Relaxed structures from a DFT study of H at the coincidence interface of Cu(111) with O-terminated α-quartz SiO2(0001)

They can include metastable forms and reference structures, such as a clean host or a free molecule. Learned potentials proposed many of the starting structures, and made any amorphous part.

A periodic cell (Cu86HO36Si15), relaxed in r2SCAN with the first 21 atoms held:
138
Lattice="7.585 4.3792 0 -7.585 4.3792 0 0.9284 1.6236 25.1475" pbc="T T T"
Si -5.202 5.273 21.644
Si -0.145 5.273 21.644
Si 4.911 5.273 21.644
O -0.626 3.957 22.442
O 4.431 3.957 22.442
O 1.903 8.336 22.442
O -5.014 6.44 22.781
O 0.042 6.44 22.781
O 5.099 6.44 22.781
Cu -2.304 3.803 23.806
Cu 2.752 3.803 23.806
Cu 0.224 8.182 23.806
Cu 0.218 3.717 24.172
Cu -6.228 5.935 24.248
Cu -3.625 5.899 24.156
Cu -1.172 5.935 24.248
Cu 1.432 5.899 24.156
Cu 3.885 5.936 24.248
Cu 6.489 5.899 24.156
Cu -2.31 8.096 24.172
Cu 2.747 8.097 24.172
Cu -2.034 1.417 1.018
Cu 0.523 1.436 1.022
Cu -3.307 3.58 0.998
Cu 1.749 3.58 0.998
Cu -4.562 5.798 1.015
Cu -2.004 5.816 1.021
Cu 0.495 5.797 1.016
Cu 3.053 5.815 1.023
Cu -0.779 7.96 1
Cu -5.816 3.591 1.08
Cu -0.76 3.591 1.08
Cu 4.298 3.591 1.08
Cu -4.535 2.888 3.118
Cu -2.025 2.889 3.104
Cu 0.519 2.888 3.117
Cu 3.032 2.888 3.102
Cu -5.806 5.082 3.096
Cu -3.278 5.077 3.085
Cu -0.749 5.083 3.099
Cu 1.78 5.075 3.088
Cu 4.308 5.081 3.102
Cu 6.835 5.075 3.09
Cu -2.007 7.268 3.121
Cu 0.505 7.266 3.104
Cu -0.747 2.172 5.168
Cu 1.789 2.171 5.175
Cu -4.532 4.366 5.168
Cu -2.007 4.368 5.165
Cu 0.525 4.366 5.171
Cu 3.054 4.36 5.17
Cu 5.583 4.365 5.183
Cu 1.788 6.547 5.169
Cu 4.319 6.55 5.181
Cu -3.272 6.552 5.167
Cu -0.734 6.552 5.183
Cu 0.522 8.741 5.167
Cu 0.525 1.457 7.224
Cu 1.8 3.648 7.247
Cu 4.328 3.645 7.247
Cu -3.256 3.651 7.243
Cu -0.739 3.654 7.228
Cu -4.527 5.838 7.248
Cu -1.995 5.846 7.234
Cu 3.07 5.826 7.241
Cu 1.797 8.021 7.225
Cu 0.539 5.835 7.26
Cu 5.587 5.838 7.269
Cu -0.724 8.028 7.263
Cu -1.973 2.945 9.337
Cu 0.521 2.928 9.271
Cu 3.082 2.936 9.326
Cu -5.816 5.105 9.279
Cu -3.238 5.14 9.309
Cu -0.745 5.121 9.302
Cu 1.833 5.13 9.339
Cu 4.334 5.09 9.348
Cu 6.868 5.138 9.349
Cu -1.98 7.32 9.323
Cu 0.568 7.308 9.341
Cu 3.065 7.295 9.274
Cu 1.802 2.176 11.247
Cu -4.545 4.426 11.228
Cu 0.528 4.409 11.254
Cu -0.696 6.556 11.295
Cu 4.327 6.569 11.269
Cu -2.004 4.413 11.417
Cu 5.628 4.431 11.373
Cu -3.228 6.623 11.413
Cu 0.549 8.761 11.423
Cu -0.719 2.25 11.454
Cu 3.069 4.378 11.458
Cu 1.823 6.597 11.475
O -0.485 8.459 13.143
Cu 3.557 7.716 13.343
Cu 1.033 3.22 13.354
O 2.595 4.165 13.427
O -2.487 4.323 13.367
O -0.53 2.286 13.489
O 2.006 6.748 13.532
O -2.719 6.92 13.535
H -1.926 7.509 13.581
Si 7.317 5.247 14.251
Si 2.411 5.441 14.409
Si -2.562 5.541 14.421
O -6.371 5.432 14.954
O -1.204 5.746 15.24
O 3.81 5.808 15.153
O -3.812 5.23 15.4
O 1.305 5.033 15.522
O 6.287 4.973 15.47
Si -5.258 5.312 16.133
Si 4.909 5.296 16.232
Si -0.081 5.302 16.303
O 4.388 3.936 16.921
O -0.544 3.931 17.005
O 2.013 8.341 16.962
O 2.405 2.194 17.151
O 0.105 6.509 17.347
O 5.134 6.477 17.304
Si 3.409 3.185 17.973
Si -1.53 3.191 18.057
Si 1.047 7.616 18.05
O -2.499 4.278 18.74
O 2.511 4.296 18.725
O 0.075 8.703 18.735
O -3.24 6.765 19.021
O 1.983 6.874 19.13
O -0.608 2.466 19.155
Si -2.68 5.469 19.823
Si 2.398 5.478 19.832
Si 7.458 5.477 19.857
O 3.831 5.721 20.527
O -1.257 5.756 20.541
O -6.29 5.762 20.553
O -3.774 5.022 20.918
O 1.278 5.041 20.904
O 6.344 5.006 20.922

A periodic cell (Cu87HO36Si15), relaxed in r2SCAN with the first 21 atoms held:
139
Lattice="7.585 4.3792 0 -7.585 4.3792 0 0.9284 1.6236 25.1475" pbc="T T T"
Si -5.202 5.273 21.644
Si -0.145 5.273 21.644
Si 4.911 5.273 21.644
O -0.626 3.957 22.442
O 4.431 3.957 22.442
O 1.903 8.336 22.442
O -5.014 6.44 22.781
O 0.042 6.44 22.781
O 5.099 6.44 22.781
Cu -2.304 3.803 23.806
Cu 2.752 3.803 23.806
Cu 0.224 8.182 23.806
Cu 0.218 3.717 24.172
Cu -6.228 5.935 24.248
Cu -3.625 5.899 24.156
Cu -1.172 5.935 24.248
Cu 1.432 5.899 24.156
Cu 3.885 5.936 24.248
Cu 6.489 5.899 24.156
Cu -2.31 8.096 24.172
Cu 2.747 8.097 24.172
Cu -2.053 1.41 1.002
Cu 0.505 1.427 1.016
Cu -3.324 3.569 0.984
Cu 1.732 3.57 0.983
Cu -4.582 5.789 0.999
Cu -2.023 5.808 1.013
Cu 0.475 5.79 1.001
Cu 3.033 5.806 1.015
Cu -0.795 7.95 0.985
Cu -5.832 3.582 1.069
Cu -0.777 3.582 1.069
Cu 4.281 3.582 1.066
Cu -2.061 2.872 3.079
Cu 0.485 2.874 3.096
Cu 2.995 2.873 3.072
Cu -5.84 5.066 3.075
Cu -3.314 5.059 3.058
Cu -0.785 5.068 3.075
Cu 1.741 5.059 3.062
Cu 4.273 5.065 3.075
Cu 6.8 5.06 3.064
Cu -2.041 7.253 3.095
Cu 0.468 7.252 3.078
Cu 3.015 7.25 3.096
Cu -0.797 2.149 5.133
Cu 1.738 2.151 5.141
Cu -4.582 4.341 5.136
Cu -2.06 4.34 5.128
Cu 0.467 4.347 5.14
Cu 2.997 4.34 5.127
Cu 5.531 4.345 5.142
Cu -3.326 6.528 5.12
Cu -0.788 6.532 5.146
Cu 1.731 6.527 5.13
Cu 4.269 6.522 5.147
Cu 0.473 8.722 5.131
Cu 0.464 1.43 7.185
Cu -3.32 3.606 7.202
Cu -0.809 3.616 7.189
Cu 1.722 3.625 7.197
Cu 4.254 3.618 7.174
Cu -4.591 5.805 7.197
Cu -2.067 5.807 7.171
Cu 0.463 5.814 7.222
Cu 2.989 5.801 7.184
Cu 5.529 5.807 7.229
Cu -0.783 8.007 7.209
Cu 1.731 7.992 7.183
Cu 0.435 2.89 9.229
Cu 2.981 2.903 9.234
Cu -5.89 5.069 9.228
Cu -3.322 5.072 9.239
Cu -0.839 5.074 9.234
Cu 4.228 5.07 9.234
Cu -2.067 7.277 9.192
Cu 2.976 7.255 9.23
Cu -2.047 2.899 9.319
Cu 1.729 5.102 9.287
Cu 6.806 5.106 9.313
Cu 0.488 7.287 9.306
Cu 1.71 2.135 11.186
Cu -4.643 4.371 11.177
Cu 0.411 4.369 11.196
Cu 5.467 4.357 11.201
Cu -0.834 6.519 11.196
Cu 4.235 6.502 11.214
Cu -3.332 6.558 11.234
Cu 2.949 4.308 11.364
Cu -2.114 4.371 11.409
Cu 1.719 6.523 11.436
Cu 0.429 8.714 11.432
Cu -0.819 2.185 11.477
Cu 1.036 3.252 13.277
Cu -1.435 7.673 13.281
Cu 3.528 7.671 13.284
O -2.582 4.363 13.39
O 0.16 8.564 13.442
O 2.069 6.578 13.473
O -0.54 2.348 13.555
O 2.696 4.029 13.596
H 3.675 3.142 13.842
O -3.034 6.914 13.911
Si 7.496 5.439 14.432
Si 2.468 5.389 14.479
Si -2.664 5.454 14.561
O 1.312 1.416 15.196
O -1.208 5.706 15.208
O 3.863 5.774 15.208
O 6.378 5.041 15.547
O -3.772 5.028 15.647
O 1.322 5.075 15.576
Si -5.212 5.327 16.326
Si -0.097 5.299 16.311
Si 4.973 5.31 16.297
O -0.549 3.917 17
O 4.473 3.931 16.971
O 1.887 8.327 16.989
O -5.045 6.527 17.384
O 0.02 6.493 17.384
O 5.126 6.494 17.374
Si -1.536 3.233 18.091
Si 3.505 3.246 18.081
Si 0.945 7.612 18.095
O -2.5 4.362 18.719
O 2.56 4.381 18.723
O -0.013 8.733 18.74
O -0.62 2.523 19.206
O -3.146 6.898 19.172
O 1.898 6.908 19.186
Si -2.664 5.512 19.855
Si 2.392 5.523 19.863
Si 7.443 5.51 19.872
O -6.283 5.754 20.538
O -1.229 5.761 20.541
O 3.83 5.77 20.543
O -3.771 5.025 20.917
O 1.288 5.024 20.922
O 6.347 5.018 20.939

A periodic cell (Cu87HO36Si15), relaxed in r2SCAN with the first 21 atoms held:
139
Lattice="7.585 4.3792 0 -7.585 4.3792 0 0.9284 1.6236 25.1475" pbc="T T T"
Si -5.202 5.273 21.644
Si -0.145 5.273 21.644
Si 4.911 5.273 21.644
O -0.626 3.957 22.442
O 4.431 3.957 22.442
O 1.903 8.336 22.442
O -5.014 6.44 22.781
O 0.042 6.44 22.781
O 5.099 6.44 22.781
Cu -2.304 3.803 23.806
Cu 2.752 3.803 23.806
Cu 0.224 8.182 23.806
Cu 0.218 3.717 24.172
Cu -6.228 5.935 24.248
Cu -3.625 5.899 24.156
Cu -1.172 5.935 24.248
Cu 1.432 5.899 24.156
Cu 3.885 5.936 24.248
Cu 6.489 5.899 24.156
Cu -2.31 8.096 24.172
Cu 2.747 8.097 24.172
Cu -2.059 1.407 1.006
Cu 0.5 1.425 1.022
Cu -3.329 3.567 0.988
Cu 1.728 3.566 0.988
Cu -4.586 5.786 1.008
Cu -2.03 5.803 1.023
Cu 0.47 5.785 1.006
Cu 3.026 5.802 1.023
Cu -0.8 7.947 0.99
Cu -5.836 3.579 1.074
Cu -0.782 3.579 1.075
Cu 4.277 3.579 1.074
Cu -2.072 2.867 3.087
Cu 0.476 2.868 3.108
Cu 2.986 2.868 3.087
Cu -5.85 5.061 3.087
Cu -3.324 5.053 3.074
Cu -0.794 5.063 3.087
Cu 1.731 5.053 3.073
Cu 4.263 5.061 3.088
Cu 6.789 5.056 3.073
Cu -2.051 7.247 3.111
Cu 0.46 7.246 3.087
Cu 3.006 7.246 3.11
Cu -0.814 2.144 5.144
Cu -2.073 4.334 5.147
Cu 2.983 4.335 5.147
Cu -3.341 6.522 5.144
Cu 1.718 6.517 5.144
Cu 0.455 8.713 5.147
Cu 1.725 2.143 5.162
Cu -4.599 4.337 5.157
Cu 0.456 4.338 5.157
Cu 5.518 4.339 5.161
Cu -0.801 6.523 5.165
Cu 4.255 6.52 5.166
Cu 0.436 1.42 7.194
Cu -3.341 3.608 7.227
Cu -0.823 3.608 7.21
Cu 1.712 3.614 7.225
Cu 4.237 3.609 7.2
Cu -4.608 5.8 7.237
Cu -2.084 5.8 7.198
Cu 0.449 5.8 7.243
Cu 2.973 5.798 7.21
Cu 5.506 5.801 7.247
Cu -0.813 7.99 7.242
Cu 1.706 7.98 7.195
Cu -5.923 5.051 9.231
Cu -2.075 2.892 9.325
Cu 0.424 2.87 9.253
Cu 2.978 2.895 9.306
Cu -3.339 5.083 9.304
Cu -0.859 5.062 9.257
Cu 1.715 5.086 9.317
Cu 4.2 5.058 9.264
Cu 6.772 5.091 9.328
Cu -2.12 7.251 9.258
Cu 0.456 7.266 9.329
Cu 2.945 7.265 9.26
Cu 1.647 2.12 11.227
Cu -4.681 4.343 11.233
Cu 5.431 4.344 11.233
Cu 0.384 4.351 11.213
Cu -0.872 6.491 11.227
Cu 4.197 6.502 11.224
Cu -2.121 4.324 11.423
Cu 2.923 4.338 11.419
Cu 0.367 8.687 11.419
Cu -0.861 2.152 11.472
Cu -3.384 6.545 11.51
Cu 1.671 6.532 11.468
H -4.841 5.703 12.17
Cu 1.002 3.28 13.314
Cu 3.589 7.635 13.324
Cu -1.416 7.655 13.324
O 2.595 4.148 13.403
O -2.451 4.208 13.402
O 0.147 8.566 13.419
O -0.537 2.328 13.508
O 2.042 6.689 13.491
O -2.972 6.769 13.567
Si -2.623 5.448 14.427
Si 2.428 5.407 14.403
Si 7.483 5.436 14.415
O 1.273 1.434 15.195
O -1.232 5.738 15.21
O 3.825 5.75 15.161
O 1.296 5.05 15.508
O 6.343 5.036 15.498
O -3.791 5.068 15.488
Si -5.183 5.345 16.259
Si -0.099 5.312 16.28
Si 4.943 5.322 16.252
O -0.541 3.94 16.997
O 4.485 3.959 16.977
O 1.942 8.347 16.959
O -5 6.526 17.335
O 0.067 6.513 17.337
O 5.114 6.531 17.303
Si -1.54 3.236 18.06
Si 3.519 3.245 18.064
Si 0.994 7.624 18.057
O -2.499 4.354 18.716
O 2.558 4.357 18.727
O 0.029 8.726 18.729
O -0.635 2.497 19.169
O -3.138 6.892 19.16
O 1.932 6.901 19.151
Si -2.665 5.506 19.847
Si 2.396 5.517 19.849
Si 7.445 5.5 19.857
O -1.236 5.756 20.547
O 3.826 5.764 20.546
O -6.294 5.761 20.55
O -3.776 5.026 20.911
O 1.284 5.038 20.913
O 6.342 5.014 20.925

A periodic cell (Cu87HO36Si15), relaxed in r2SCAN with the first 21 atoms held:
139
Lattice="7.585 4.3792 0 -7.585 4.3792 0 0.9284 1.6236 25.1475" pbc="T T T"
Si -5.202 5.273 21.644
Si -0.145 5.273 21.644
Si 4.911 5.273 21.644
O -0.626 3.957 22.442
O 4.431 3.957 22.442
O 1.903 8.336 22.442
O -5.014 6.44 22.781
O 0.042 6.44 22.781
O 5.099 6.44 22.781
Cu -2.304 3.803 23.806
Cu 2.752 3.803 23.806
Cu 0.224 8.182 23.806
Cu 0.218 3.717 24.172
Cu -6.228 5.935 24.248
Cu -3.625 5.899 24.156
Cu -1.172 5.935 24.248
Cu 1.432 5.899 24.156
Cu 3.885 5.936 24.248
Cu 6.489 5.899 24.156
Cu -2.31 8.096 24.172
Cu 2.747 8.097 24.172
Cu -2.04 1.406 1.008
Cu 0.518 1.425 1.019
Cu -3.313 3.566 0.99
Cu 1.744 3.567 0.99
Cu -4.567 5.785 1.009
Cu -2.01 5.804 1.018
Cu 0.49 5.783 1.009
Cu 3.045 5.802 1.02
Cu -0.784 7.946 0.991
Cu -5.82 3.579 1.073
Cu -0.766 3.578 1.074
Cu 4.294 3.579 1.073
Cu -2.037 2.865 3.09
Cu 0.51 2.867 3.106
Cu 3.021 2.866 3.087
Cu -5.816 5.06 3.086
Cu -3.288 5.052 3.073
Cu -0.76 5.061 3.086
Cu 1.767 5.052 3.076
Cu 4.297 5.059 3.085
Cu 6.824 5.054 3.074
Cu -2.017 7.245 3.11
Cu 0.493 7.244 3.088
Cu 3.039 7.244 3.107
Cu -0.762 2.141 5.146
Cu -2.021 4.331 5.145
Cu 3.035 4.331 5.145
Cu -3.289 6.517 5.144
Cu 1.768 6.516 5.146
Cu 0.506 8.71 5.146
Cu 1.775 2.14 5.161
Cu -4.548 4.333 5.154
Cu 0.508 4.335 5.158
Cu 5.568 4.335 5.158
Cu -0.751 6.519 5.164
Cu 4.304 6.516 5.163
Cu 0.505 1.416 7.199
Cu -3.272 3.604 7.223
Cu -0.756 3.606 7.211
Cu 1.781 3.61 7.224
Cu 4.304 3.603 7.201
Cu -4.539 5.797 7.229
Cu -2.015 5.793 7.201
Cu 0.516 5.795 7.244
Cu 3.039 5.788 7.206
Cu 5.572 5.796 7.242
Cu -0.745 7.987 7.236
Cu 1.772 7.976 7.199
Cu -5.827 5.053 9.227
Cu -2.027 7.247 9.249
Cu 3.032 7.253 9.245
Cu -1.99 2.885 9.321
Cu 0.509 2.869 9.251
Cu 3.059 2.887 9.315
Cu 4.284 5.049 9.258
Cu -3.26 5.077 9.307
Cu -0.775 5.057 9.265
Cu 1.798 5.082 9.321
Cu 6.864 5.082 9.328
Cu 0.539 7.271 9.335
Cu 1.761 2.11 11.232
Cu -4.574 4.339 11.225
Cu 0.472 4.335 11.22
Cu 5.543 4.348 11.223
Cu -0.759 6.499 11.236
Cu 4.281 6.486 11.213
Cu -0.782 2.151 11.448
Cu -2.04 4.322 11.437
Cu 3.019 4.31 11.44
Cu -3.257 6.544 11.427
Cu 1.766 6.505 11.447
Cu 0.493 8.691 11.499
H -5.626 5.158 12.197
Cu 1.05 3.221 13.321
Cu -1.549 7.591 13.327
Cu 3.625 7.576 13.309
O -2.402 4.124 13.432
O 2.608 4.147 13.429
O -0.497 2.264 13.455
O -3.094 6.642 13.466
O 2.036 6.69 13.459
O 0.018 8.459 13.504
Si -2.685 5.386 14.402
Si 2.372 5.417 14.401
Si 7.422 5.391 14.426
O 1.219 1.384 15.202
O -1.342 5.792 15.223
O 3.725 5.782 15.225
O 1.184 5.06 15.445
O -3.854 4.996 15.456
O 6.261 5.104 15.514
Si -5.227 5.295 16.253
Si -0.189 5.317 16.256
Si 4.866 5.334 16.283
O -0.63 3.925 16.94
O 4.438 3.939 16.963
O 1.903 8.3 16.957
O -5.013 6.479 17.324
O 0.018 6.481 17.347
O 5.041 6.508 17.37
Si -1.568 3.218 18.059
Si 3.493 3.209 18.057
Si 0.961 7.584 18.062
O -2.501 4.339 18.742
O 2.533 4.314 18.734
O 0.015 8.697 18.742
O -0.61 2.486 19.13
O -3.148 6.874 19.149
O 1.911 6.86 19.142
Si 2.389 5.485 19.847
Si 7.449 5.494 19.847
Si -2.664 5.503 19.856
O 3.822 5.744 20.538
O -6.288 5.753 20.539
O -1.232 5.764 20.547
O -3.768 5.027 20.927
O 1.285 5.021 20.924
O 6.344 5.033 20.924

A periodic cell (Cu87HO36Si15), relaxed in r2SCAN with the first 21 atoms held:
139
Lattice="7.585 4.3792 0 -7.585 4.3792 0 0.9284 1.6236 25.1475" pbc="T T T"
Si -5.202 5.273 21.644
Si -0.145 5.273 21.644
Si 4.911 5.273 21.644
O -0.626 3.957 22.442
O 4.431 3.957 22.442
O 1.903 8.336 22.442
O -5.014 6.44 22.781
O 0.042 6.44 22.781
O 5.099 6.44 22.781
Cu -2.304 3.803 23.806
Cu 2.752 3.803 23.806
Cu 0.224 8.182 23.806
Cu 0.218 3.717 24.172
Cu -6.228 5.935 24.248
Cu -3.625 5.899 24.156
Cu -1.172 5.935 24.248
Cu 1.432 5.899 24.156
Cu 3.885 5.936 24.248
Cu 6.489 5.899 24.156
Cu -2.31 8.096 24.172
Cu 2.747 8.097 24.172
Cu -2.052 1.403 1.007
Cu 0.505 1.421 1.021
Cu -3.323 3.564 0.988
Cu 1.734 3.564 0.988
Cu -4.581 5.783 1.006
Cu -2.023 5.801 1.022
Cu 0.477 5.783 1.007
Cu 3.033 5.801 1.021
Cu -0.795 7.943 0.987
Cu -5.832 3.577 1.074
Cu -0.776 3.577 1.072
Cu 4.282 3.576 1.074
Cu -2.058 2.861 3.084
Cu 0.488 2.862 3.103
Cu 2.999 2.861 3.087
Cu -3.313 5.049 3.073
Cu 1.746 5.049 3.073
Cu 6.801 5.047 3.072
Cu -5.838 5.056 3.088
Cu -0.782 5.056 3.084
Cu 4.275 5.056 3.087
Cu -2.04 7.241 3.107
Cu 0.47 7.241 3.088
Cu 3.017 7.242 3.106
Cu -0.793 2.133 5.139
Cu -2.054 4.325 5.139
Cu 3.003 4.325 5.145
Cu -3.322 6.512 5.146
Cu 1.735 6.512 5.144
Cu 0.473 8.704 5.147
Cu 1.742 2.135 5.161
Cu -4.581 4.328 5.159
Cu 0.477 4.328 5.152
Cu 5.534 4.328 5.159
Cu -0.785 6.511 5.163
Cu 4.273 6.514 5.161
Cu 0.466 1.403 7.2
Cu -3.315 3.603 7.227
Cu -0.796 3.595 7.198
Cu 1.744 3.603 7.227
Cu 4.26 3.593 7.205
Cu -4.588 5.789 7.237
Cu -2.062 5.781 7.201
Cu 0.48 5.785 7.234
Cu 3.002 5.785 7.199
Cu 5.535 5.785 7.234
Cu -0.786 7.973 7.23
Cu 1.729 7.973 7.205
Cu 0.473 2.853 9.23
Cu -0.82 5.068 9.247
Cu -2.082 7.235 9.248
Cu 2.98 7.247 9.243
Cu -2.074 2.857 9.296
Cu 3.012 2.882 9.327
Cu -5.889 5.04 9.264
Cu 4.238 5.04 9.26
Cu -3.323 5.082 9.315
Cu 1.762 5.08 9.313
Cu 6.804 5.054 9.314
Cu 0.491 7.248 9.328
H -0.915 3.559 10.531
Cu 1.717 2.094 11.228
Cu -4.641 4.33 11.221
Cu 5.471 4.333 11.223
Cu 0.465 4.369 11.242
Cu -0.827 6.5 11.229
Cu 4.21 6.468 11.226
Cu 2.959 4.301 11.445
Cu 0.433 8.686 11.442
Cu -0.822 2.095 11.491
Cu -2.139 4.319 11.479
Cu -3.342 6.522 11.458
Cu 1.71 6.525 11.463
Cu 1.069 3.226 13.324
Cu -1.48 7.615 13.32
Cu 3.583 7.613 13.317
O 2.628 4.142 13.448
O 0.09 8.518 13.445
O -0.495 2.304 13.489
O -2.433 4.141 13.457
O -3.036 6.682 13.491
O 2.025 6.686 13.49
Si -2.659 5.416 14.425
Si 2.4 5.415 14.418
Si 7.457 5.408 14.419
O 1.245 1.401 15.206
O -1.286 5.785 15.213
O 3.771 5.784 15.21
O -3.819 5.052 15.495
O 1.236 5.056 15.488
O 6.294 5.056 15.49
Si -5.208 5.322 16.271
Si -0.15 5.322 16.27
Si 4.905 5.323 16.269
O -0.6 3.938 16.962
O 4.455 3.939 16.962
O 1.924 8.319 16.963
O -5.023 6.505 17.346
O 0.036 6.501 17.349
O 5.092 6.503 17.347
Si -1.554 3.228 18.063
Si 3.502 3.228 18.063
Si 0.974 7.607 18.065
O -2.507 4.343 18.729
O 2.549 4.344 18.73
O 0.019 8.721 18.732
O -0.613 2.505 19.154
O -3.142 6.884 19.152
O 1.915 6.885 19.155
Si -2.665 5.505 19.851
Si 2.392 5.505 19.852
Si 7.448 5.505 19.852
O -6.289 5.758 20.544
O -1.233 5.758 20.544
O 3.824 5.758 20.544
O -3.771 5.028 20.92
O 1.286 5.027 20.92
O 6.342 5.028 20.921

A periodic cell (Cu87HO36Si15), relaxed in r2SCAN with the first 21 atoms held:
139
Lattice="7.585 4.3792 0 -7.585 4.3792 0 0.9284 1.6236 25.1475" pbc="T T T"
Si -5.202 5.273 21.644
Si -0.145 5.273 21.644
Si 4.911 5.273 21.644
O -0.626 3.957 22.442
O 4.431 3.957 22.442
O 1.903 8.336 22.442
O -5.014 6.44 22.781
O 0.042 6.44 22.781
O 5.099 6.44 22.781
Cu -2.304 3.803 23.806
Cu 2.752 3.803 23.806
Cu 0.224 8.182 23.806
Cu 0.218 3.717 24.172
Cu -6.228 5.935 24.248
Cu -3.625 5.899 24.156
Cu -1.172 5.935 24.248
Cu 1.432 5.899 24.156
Cu 3.885 5.936 24.248
Cu 6.489 5.899 24.156
Cu -2.31 8.096 24.172
Cu 2.747 8.097 24.172
Cu -2.052 1.402 1.007
Cu 0.505 1.42 1.02
Cu -3.323 3.562 0.987
Cu 1.734 3.563 0.987
Cu -4.58 5.781 1.008
Cu -2.024 5.798 1.023
Cu 0.476 5.781 1.007
Cu 3.033 5.799 1.023
Cu -0.795 7.942 0.987
Cu -5.832 3.574 1.074
Cu -0.776 3.575 1.073
Cu 4.281 3.575 1.073
Cu -2.06 2.859 3.086
Cu 0.488 2.86 3.103
Cu 2.999 2.859 3.086
Cu -3.313 5.045 3.074
Cu 1.743 5.046 3.073
Cu 6.8 5.045 3.07
Cu -5.839 5.053 3.084
Cu -0.782 5.053 3.088
Cu 4.275 5.053 3.086
Cu -2.04 7.239 3.106
Cu 0.469 7.237 3.086
Cu 3.016 7.239 3.108
Cu -0.794 2.13 5.139
Cu -2.057 4.321 5.146
Cu 3.001 4.322 5.145
Cu -3.322 6.509 5.144
Cu 1.733 6.509 5.146
Cu 0.471 8.701 5.139
Cu 1.741 2.132 5.157
Cu -4.583 4.326 5.156
Cu 0.475 4.323 5.156
Cu 5.534 4.326 5.155
Cu -0.787 6.51 5.164
Cu 4.27 6.51 5.164
Cu 0.468 1.401 7.195
Cu -3.323 3.598 7.229
Cu -0.801 3.589 7.202
Cu 1.745 3.595 7.227
Cu 4.264 3.594 7.2
Cu -4.583 5.789 7.234
Cu -2.062 5.778 7.203
Cu 0.472 5.777 7.237
Cu 2.994 5.78 7.202
Cu 5.53 5.789 7.234
Cu -0.784 7.972 7.227
Cu 1.726 7.969 7.201
Cu 0.453 2.878 9.232
Cu -5.862 5.031 9.245
Cu -2.072 7.234 9.245
Cu 2.971 7.234 9.247
Cu -2.061 2.881 9.318
Cu 3.026 2.881 9.317
Cu -0.833 5.034 9.264
Cu 4.23 5.047 9.259
Cu -3.315 5.079 9.322
Cu 1.749 5.063 9.323
Cu 6.771 5.052 9.291
Cu 0.485 7.233 9.319
H 0.359 1.333 10.527
Cu 1.752 2.117 11.241
Cu -4.621 4.32 11.226
Cu 0.419 4.346 11.229
Cu 5.456 4.321 11.225
Cu -0.831 6.476 11.224
Cu 4.226 6.472 11.224
Cu -2.097 4.308 11.437
Cu 2.954 4.303 11.443
Cu -0.86 2.157 11.501
Cu -3.342 6.513 11.465
Cu 1.718 6.514 11.459
Cu 0.423 8.636 11.478
Cu 1.056 3.239 13.322
Cu -1.475 7.618 13.317
Cu 3.589 7.613 13.318
O -2.432 4.146 13.436
O 2.622 4.143 13.443
O -0.497 2.304 13.503
O -3.029 6.686 13.496
O 2.032 6.683 13.491
O 0.097 8.519 13.458
Si -2.647 5.412 14.417
Si 2.41 5.413 14.419
Si 7.468 5.412 14.431
O 1.263 1.401 15.206
O -1.268 5.774 15.199
O 3.791 5.774 15.198
O -3.801 5.05 15.497
O 1.255 5.057 15.499
O 6.314 5.057 15.51
Si -5.192 5.321 16.271
Si -0.14 5.324 16.268
Si 4.916 5.326 16.273
O -0.592 3.943 16.966
O 4.465 3.947 16.971
O 1.936 8.321 16.966
O -5.01 6.505 17.345
O 0.038 6.51 17.342
O 5.091 6.515 17.342
Si -1.551 3.234 18.063
Si 3.507 3.232 18.066
Si 0.977 7.61 18.063
O 2.548 4.345 18.729
O -2.504 4.351 18.727
O 0.023 8.726 18.728
O -0.617 2.506 19.155
O -3.142 6.89 19.161
O 1.913 6.885 19.156
Si -2.665 5.508 19.853
Si 2.391 5.505 19.852
Si 7.448 5.506 19.852
O -6.29 5.759 20.545
O -1.233 5.76 20.546
O 3.823 5.758 20.544
O -3.772 5.027 20.919
O 1.285 5.027 20.92
O 6.341 5.027 20.919
